Relaxed structures from a DFT study of the Σ13 (431)[-111] symmetric tilt grain boundary in fcc Au

They can include metastable forms and reference structures, such as a clean host or a free molecule. Learned potentials proposed many of the starting structures, and made any amorphous part.

One form of the boundary (Au60), relaxed in r2SCAN:
60
Lattice="7.1438 0 0 2.3813 6.0711 0 0 0 24.951" pbc="T T T"
Au 4.737 5.483 0.439
Au 7.162 1.09 0.723
Au 4.777 2.675 1.231
Au 2.367 4.245 1.647
Au 7.121 5.962 1.939
Au 2.448 1.492 2.527
Au 7.155 3.149 2.861
Au 4.712 4.794 3.26
Au 7.148 0.402 3.418
Au 4.861 2.032 4.191
Au 2.368 3.485 4.54
Au 7.162 5.33 4.669
Au 2.813 1.059 6.026
Au 7.181 2.614 6.026
Au 4.84 4.24 6.026
Au 2.577 5.93 6.026
Au 7.162 5.33 7.383
Au 2.368 3.485 7.512
Au 4.861 2.032 7.86
Au 7.148 0.402 8.634
Au 4.712 4.794 8.792
Au 7.155 3.149 9.19
Au 2.448 1.492 9.525
Au 7.121 5.962 10.113
Au 2.367 4.245 10.405
Au 4.777 2.675 10.821
Au 7.162 1.09 11.329
Au 4.737 5.483 11.613
Au 7.117 3.863 12.077
Au 2.408 2.208 12.45
Au 4.788 0.588 12.914
Au 2.363 4.981 13.198
Au 4.748 3.396 13.706
Au 7.158 1.826 14.122
Au 2.404 0.11 14.415
Au 7.077 4.579 15.002
Au 2.37 2.922 15.337
Au 4.813 1.277 15.736
Au 2.377 5.669 15.893
Au 4.664 4.039 16.667
Au 7.158 2.586 17.015
Au 2.363 0.742 17.144
Au 6.948 0.141 18.501
Au 4.685 1.832 18.501
Au 2.344 3.457 18.501
Au 6.712 5.012 18.501
Au 2.363 0.742 19.859
Au 7.158 2.586 19.988
Au 4.664 4.039 20.336
Au 2.377 5.669 21.11
Au 4.813 1.277 21.267
Au 2.37 2.922 21.666
Au 7.077 4.579 22.001
Au 2.404 0.11 22.588
Au 7.158 1.826 22.881
Au 4.748 3.396 23.296
Au 2.363 4.981 23.805
Au 4.788 0.588 24.089
Au 2.408 2.208 24.553
Au 7.117 3.863 24.926

One form of the boundary (Au62), relaxed in r2SCAN:
62
Lattice="7.1438 0 0 2.3813 6.0711 0 0 0 25.7167" pbc="T T T"
Au 8.363 5.816 0.028
Au 3.562 1.4 0.435
Au 1.191 3.036 0.858
Au 5.963 4.671 1.281
Au 1.162 0.255 1.687
Au 5.957 1.896 1.972
Au 3.591 3.506 2.543
Au 8.331 5.093 2.883
Au 3.531 0.728 3.214
Au 1.249 2.352 3.804
Au 5.977 3.997 4.143
Au 3.517 5.657 4.514
Au 5.945 1.246 4.667
Au 3.671 2.907 5.474
Au 8.32 4.378 5.802
Au 3.57 0.139 5.934
Au 6.116 0.771 7.287
Au 1.595 1.951 7.287
Au 5.977 3.52 7.287
Au 3.62 5.143 7.287
Au 3.57 0.139 8.64
Au 8.32 4.378 8.772
Au 3.671 2.907 9.099
Au 5.945 1.246 9.907
Au 3.517 5.657 10.06
Au 5.977 3.997 10.43
Au 1.249 2.352 10.77
Au 3.531 0.728 11.36
Au 8.331 5.093 11.691
Au 3.591 3.506 12.03
Au 5.957 1.896 12.601
Au 1.162 0.255 12.887
Au 5.963 4.671 13.293
Au 1.191 3.036 13.716
Au 3.562 1.4 14.139
Au 8.363 5.816 14.545
Au 3.568 4.175 14.831
Au 5.934 2.565 15.401
Au 1.194 0.978 15.741
Au 5.994 5.343 16.072
Au 8.276 3.719 16.662
Au 3.548 2.074 17.002
Au 6.008 0.414 17.372
Au 3.58 4.825 17.525
Au 5.854 3.164 18.333
Au 1.205 1.693 18.66
Au 5.955 5.932 18.792
Au 5.905 0.928 20.145
Au 3.548 2.551 20.145
Au 7.93 4.12 20.145
Au 3.409 5.3 20.145
Au 5.955 5.932 21.498
Au 1.205 1.693 21.63
Au 5.854 3.164 21.957
Au 3.58 4.825 22.765
Au 6.008 0.414 22.918
Au 3.548 2.074 23.289
Au 8.276 3.719 23.628
Au 5.994 5.343 24.218
Au 1.194 0.978 24.549
Au 5.934 2.565 24.889
Au 3.568 4.175 25.46

One form of the boundary (Au60), relaxed in r2SCAN:
60
Lattice="7.1438 0 0 2.3813 6.0711 0 0 0 24.9504" pbc="T T T"
Au 5.94 4.245 0.347
Au 3.551 5.961 0.639
Au 6.021 1.492 1.226
Au 3.585 3.149 1.561
Au 8.286 4.794 1.96
Au 3.578 0.402 2.118
Au 1.292 2.031 2.891
Au 5.942 3.485 3.24
Au 3.593 5.329 3.369
Au 6.388 1.058 4.726
Au 3.612 2.613 4.726
Au 8.415 4.239 4.726
Au 6.153 5.929 4.726
Au 3.593 5.329 6.083
Au 5.942 3.485 6.212
Au 1.292 2.031 6.561
Au 3.578 0.402 7.334
Au 8.286 4.794 7.491
Au 3.585 3.149 7.891
Au 6.021 1.492 8.225
Au 3.551 5.961 8.812
Au 5.94 4.245 9.105
Au 1.206 2.675 9.521
Au 3.59 1.09 10.029
Au 8.31 5.484 10.313
Au 3.545 3.863 10.777
Au 5.98 2.209 11.15
Au 1.215 0.588 11.614
Au 5.935 4.981 11.898
Au 8.319 3.396 12.406
Au 3.585 1.826 12.822
Au 5.974 0.11 13.115
Au 3.504 4.579 13.702
Au 5.94 2.922 14.037
Au 1.239 1.277 14.436
Au 5.947 5.669 14.593
Au 8.234 4.04 15.366
Au 3.583 2.587 15.715
Au 5.932 0.742 15.844
Au 3.373 0.142 17.201
Au 1.11 1.832 17.201
Au 5.913 3.458 17.201
Au 3.137 5.013 17.201
Au 5.932 0.742 18.558
Au 3.583 2.587 18.687
Au 8.234 4.04 19.036
Au 5.947 5.669 19.809
Au 1.239 1.277 19.967
Au 5.94 2.922 20.366
Au 3.504 4.579 20.701
Au 5.974 0.11 21.288
Au 3.585 1.826 21.58
Au 8.319 3.396 21.996
Au 5.935 4.981 22.504
Au 1.215 0.588 22.788
Au 5.98 2.209 23.252
Au 3.545 3.863 23.625
Au 8.31 5.484 24.089
Au 3.59 1.09 24.373
Au 1.206 2.675 24.881

One form of the boundary (Au126), relaxed in r2SCAN:
126
Lattice="7.1438 0 0 -2.3813 12.1421 0 0 0 26.1666" pbc="T T T"
Au 3.572 0 0.292
Au -1.191 6.071 0.292
Au 1.234 1.64 0.735
Au 3.558 7.71 0.684
Au 1.136 9.29 1.072
Au 5.97 3.313 1.175
Au -1.243 10.959 1.388
Au 3.603 4.954 1.48
Au 6.014 0.487 1.996
Au 1.197 6.508 1.952
Au 3.603 2.126 2.336
Au -1.23 8.111 2.307
Au 1.178 3.766 2.728
Au 3.493 9.82 2.672
Au 1.176 11.494 2.938
Au 6.036 5.398 3.307
Au 1.252 0.972 3.615
Au 3.594 7.02 3.591
Au 1.116 8.554 3.908
Au 5.944 2.624 4.023
Au -1.252 10.305 4.121
Au 3.592 4.292 4.201
Au 3.726 12.022 4.934
Au 1.303 5.925 5.005
Au 3.605 1.468 5.27
Au -1.24 7.387 5.33
Au 3.548 9.197 5.445
Au 1.203 3.162 5.474
Au 1.199 10.852 5.524
Au 1.301 0.537 6.833
Au 6.009 2.045 6.833
Au 3.782 3.862 6.833
Au -0.735 4.977 6.833
Au 3.557 6.592 6.833
Au 1.159 8.166 6.833
Au -1.212 9.899 6.833
Au 1.199 10.852 8.143
Au 1.203 3.162 8.193
Au 3.548 9.197 8.222
Au -1.24 7.387 8.337
Au 3.605 1.468 8.397
Au 1.303 5.925 8.662
Au 3.726 12.022 8.733
Au 3.592 4.292 9.466
Au -1.252 10.305 9.545
Au 5.944 2.624 9.644
Au 1.116 8.554 9.759
Au 1.252 0.972 10.052
Au 3.594 7.02 10.075
Au 6.036 5.398 10.36
Au 1.176 11.494 10.729
Au 1.178 3.766 10.938
Au 3.493 9.82 10.995
Au 3.603 2.126 11.331
Au -1.23 8.111 11.36
Au 6.014 0.487 11.671
Au 1.197 6.508 11.715
Au 3.603 4.954 12.186
Au -1.243 10.959 12.278
Au 5.97 3.313 12.492
Au 1.136 9.29 12.595
Au 1.234 1.64 12.932
Au 3.558 7.71 12.983
Au 3.572 0 13.375
Au -1.191 6.071 13.375
Au 1.204 4.432 13.767
Au 3.528 10.502 13.818
Au 3.627 2.852 14.155
Au -1.208 8.829 14.258
Au 6.005 1.183 14.472
Au 1.16 7.188 14.564
Au 3.566 5.635 15.035
Au -1.252 11.655 15.079
Au 5.992 4.031 15.39
Au 1.159 10.016 15.419
Au 1.269 2.322 15.755
Au 3.585 8.376 15.812
Au 3.586 0.648 16.021
Au -1.274 6.744 16.39
Au 1.168 5.122 16.675
Au 3.51 11.17 16.698
Au 3.646 3.588 16.991
Au -1.181 9.518 17.106
Au 6.015 1.837 17.205
Au 1.171 7.85 17.284
Au 1.037 0.12 18.017
Au 3.459 6.217 18.088
Au 6.002 4.755 18.413
Au 1.157 10.674 18.353
Au 1.215 2.945 18.528
Au 3.563 1.29 18.607
Au 3.559 8.98 18.557
Au 5.975 2.243 19.917
Au 3.604 3.976 19.917
Au 1.206 5.55 19.917
Au 5.498 7.165 19.917
Au 0.981 8.281 19.917
Au -1.246 10.097 19.917
Au 3.462 11.605 19.917
Au 3.563 1.29 21.226
Au 1.215 2.945 21.305
Au 3.559 8.98 21.276
Au 6.002 4.755 21.42
Au 1.157 10.674 21.48
Au 3.459 6.217 21.745
Au 1.037 0.12 21.816
Au 1.171 7.85 22.549
Au 6.015 1.837 22.629
Au -1.181 9.518 22.727
Au 3.646 3.588 22.842
Au 3.51 11.17 23.135
Au 1.168 5.122 23.159
Au -1.274 6.744 23.443
Au 3.586 0.648 23.812
Au 3.585 8.376 24.022
Au 1.269 2.322 24.078
Au 5.992 4.031 24.443
Au 1.159 10.016 24.414
Au 3.566 5.635 24.798
Au -1.252 11.655 24.754
Au 1.16 7.188 25.27
Au 6.005 1.183 25.362
Au -1.208 8.829 25.575
Au 3.627 2.852 25.678
Au 3.528 10.502 26.015
Au 1.204 4.432 26.066

One form of the boundary (Au62), relaxed in r2SCAN:
62
Lattice="7.1438 0 0 2.3813 6.0711 0 0 0 25.7167" pbc="T T T"
Au 4.791 5.816 0.005
Au 7.134 1.4 0.411
Au 4.763 3.036 0.834
Au 2.391 4.671 1.257
Au 4.734 0.255 1.663
Au 2.385 1.896 1.949
Au 7.163 3.506 2.519
Au 4.759 5.093 2.859
Au 7.103 0.728 3.19
Au 4.821 2.352 3.78
Au 2.405 3.997 4.12
Au 7.089 5.657 4.49
Au 2.373 1.246 4.643
Au 7.243 2.907 5.451
Au 4.748 4.378 5.778
Au 7.142 0.139 5.91
Au 2.545 0.771 7.263
Au 5.167 1.951 7.263
Au 2.405 3.52 7.263
Au 7.192 5.143 7.263
Au 7.142 0.139 8.616
Au 4.748 4.378 8.748
Au 7.243 2.907 9.075
Au 2.373 1.246 9.883
Au 7.089 5.657 10.036
Au 2.405 3.997 10.406
Au 4.821 2.352 10.746
Au 7.103 0.728 11.336
Au 4.759 5.093 11.667
Au 7.163 3.506 12.007
Au 2.385 1.896 12.578
Au 4.734 0.255 12.863
Au 2.391 4.671 13.269
Au 4.763 3.036 13.692
Au 7.134 1.4 14.115
Au 4.791 5.816 14.521
Au 7.14 4.175 14.807
Au 2.362 2.565 15.378
Au 4.766 0.978 15.717
Au 2.422 5.343 16.048
Au 4.704 3.719 16.639
Au 7.12 2.074 16.978
Au 2.436 0.414 17.348
Au 7.152 4.825 17.501
Au 2.282 3.164 18.309
Au 4.777 1.693 18.636
Au 2.383 5.932 18.768
Au 2.333 0.928 20.121
Au 7.12 2.551 20.121
Au 4.358 4.12 20.121
Au 6.98 5.3 20.121
Au 2.383 5.932 21.475
Au 4.777 1.693 21.607
Au 2.282 3.164 21.934
Au 7.152 4.825 22.742
Au 2.436 0.414 22.894
Au 7.12 2.074 23.265
Au 4.704 3.719 23.604
Au 2.422 5.343 24.194
Au 4.766 0.978 24.526
Au 2.362 2.565 24.865
Au 7.14 4.175 25.436

One form of the boundary (Au60), relaxed in r2SCAN:
60
Lattice="7.1438 0 0 2.3813 6.0711 0 0 0 24.9596" pbc="T T T"
Au 1.902 0.992 0.335
Au 6.652 2.598 0.787
Au 4.277 4.266 1.154
Au 9.028 5.899 1.593
Au 4.292 1.458 2.034
Au 1.901 3.096 2.322
Au 6.693 4.64 2.785
Au 1.864 0.303 3.16
Au 6.648 1.898 3.737
Au 4.361 3.735 3.991
Au 9.031 5.145 4.468
Au 4.254 0.508 4.763
Au 2.135 2.411 5.011
Au 5.401 2.561 6.211
Au 0.464 0.757 6.433
Au 5.227 5.292 6.739
Au 7.8 3.877 6.902
Au 2.869 2.033 7.628
Au 5.223 0.373 7.987
Au 2.892 4.801 8.369
Au 5.261 3.232 8.878
Au 7.616 1.594 9.166
Au 5.233 6.01 9.625
Au 7.643 4.364 9.956
Au 2.859 2.741 10.441
Au 5.248 1.095 10.819
Au 2.862 5.545 11.225
Au 5.251 3.919 11.664
Au 7.629 2.276 12.002
Au 2.859 0.643 12.45
Au 7.623 5.079 12.815
Au 2.874 3.473 13.267
Au 5.248 1.806 13.634
Au 0.497 0.173 14.073
Au 5.233 4.613 14.514
Au 7.624 2.975 14.801
Au 2.832 1.431 15.264
Au 7.661 5.768 15.64
Au 2.877 4.173 16.216
Au 5.164 2.336 16.471
Au 0.494 0.926 16.948
Au 5.271 5.563 17.243
Au 7.391 3.66 17.49
Au 4.125 3.51 18.691
Au 9.061 5.314 18.913
Au 4.298 0.779 19.219
Au 1.725 2.194 19.381
Au 6.656 4.038 20.108
Au 4.302 5.698 20.467
Au 6.633 1.27 20.849
Au 4.264 2.839 21.358
Au 1.909 4.477 21.645
Au 4.292 0.061 22.105
Au 1.882 1.707 22.436
Au 6.666 3.33 22.921
Au 4.277 4.976 23.299
Au 6.664 0.526 23.705
Au 4.275 2.152 24.144
Au 1.896 3.795 24.482
Au 6.666 5.428 24.93

The cleaved cell (Au62), relaxed in r2SCAN:
62
Lattice="7.1438 0 0 2.3813 6.0711 0 0 0 38.7167" pbc="T T F"
Au 6.232 0.563 7.09
Au 3.759 4.989 7.385
Au 6.044 3.299 7.664
Au 1.406 1.7 7.945
Au 3.748 0.039 8.268
Au 8.425 4.388 8.728
Au 3.652 2.784 9.143
Au 5.981 1.211 9.767
Au 3.605 5.651 10.12
Au 6.005 4.047 10.46
Au 1.243 2.401 10.84
Au 3.591 0.748 11.248
Au 8.379 5.169 11.684
Au 3.622 3.524 12.042
Au 6.007 1.919 12.52
Au 1.246 0.305 12.904
Au 6.02 4.727 13.28
Au 1.235 3.094 13.712
Au 3.64 1.443 14.102
Au 8.437 5.88 14.544
Au 3.632 4.221 14.827
Au 5.997 2.617 15.366
Au 1.268 1.044 15.747
Au 6.065 5.4 16.07
Au 8.345 3.78 16.651
Au 3.617 2.124 16.998
Au 6.076 0.479 17.387
Au 3.646 4.877 17.516
Au 5.915 3.225 18.318
Au 1.258 1.789 18.673
Au 5.988 5.994 18.794
Au 3.386 5.381 20.118
Au 5.889 1.01 20.161
Au 3.538 2.626 20.231
Au 7.917 4.183 20.253
Au 5.913 5.985 21.506
Au 1.168 1.727 21.663
Au 5.821 3.212 22.011
Au 3.515 4.848 22.736
Au 5.955 0.451 22.936
Au 3.508 2.1 23.34
Au 8.22 3.749 23.672
Au 5.919 5.356 24.236
Au 1.141 0.987 24.566
Au 5.879 2.58 24.961
Au 3.475 4.192 25.445
Au 8.282 5.849 25.763
Au 3.503 1.405 26.193
Au 8.236 3.019 26.609
Au 5.853 4.648 27.033
Au 1.081 0.244 27.425
Au 5.864 1.883 27.837
Au 3.468 3.525 28.239
Au 8.233 5.132 28.548
Au 3.453 0.691 28.945
Au 1.109 2.26 29.543
Au 5.885 3.876 29.963
Au 3.589 5.592 30.416
Au 5.988 1.178 30.712
Au 3.5 2.781 31.028
Au 8.359 4.476 31.286
Au 3.685 0.044 31.627
